Relaxed crystal structures

SrBiMn2O6 (P21/m), relaxed in r2SCAN+U:
{"group": "P2_1/m", "cell": {"a": 5.498, "b": 7.67, "c": 5.469, "beta": 89.98}, "sites": [["Sr", "2e", 0.0235, 0.25, -0.0053], ["Bi", "2e", 0.5501, 0.25, 0.502], ["Mn", "2c", 0, 0, 0.5], ["Mn", "2b", 0.5, 0, 0], ["O", "2e", 0.4998, 0.25, 0.067], ["O", "2e", 0.9712, 0.25, 0.4482], ["O", "4f", 0.2774, 0.0291, 0.7226], ["O", "4f", 0.7664, 0.0312, 0.7666]]}

MnFeO3 (R3), relaxed in r2SCAN+U:
{"group": "R3", "cell": {"a": 5.057, "c": 13.697}, "sites": [["Mn", "3a", 0, 0, 0.362], ["Mn", "3a", 0, 0, 0.1491], ["Fe", "3a", 0, 0, 0.6378], ["Fe", "3a", 0, 0, 0.8485], ["O", "9b", 0.2978, -0.0102, 0.2393], ["O", "9b", 0.6756, 0.9547, 0.747]]}

MnFeO3 (R-3), relaxed in r2SCAN+U:
{"group": "R-3", "cell": {"a": 5.07, "c": 27.615}, "sites": [["Mn", "6c", 0, 0, 0.0765], ["Mn", "6c", 0, 0, 0.1801], ["Fe", "6c", 0, 0, 0.3216], ["Fe", "6c", 0, 0, 0.4245], ["O", "18f", 0.2893, -0.0093, 0.1208], ["O", "18f", 0.6916, 1.0082, 0.3745]]}
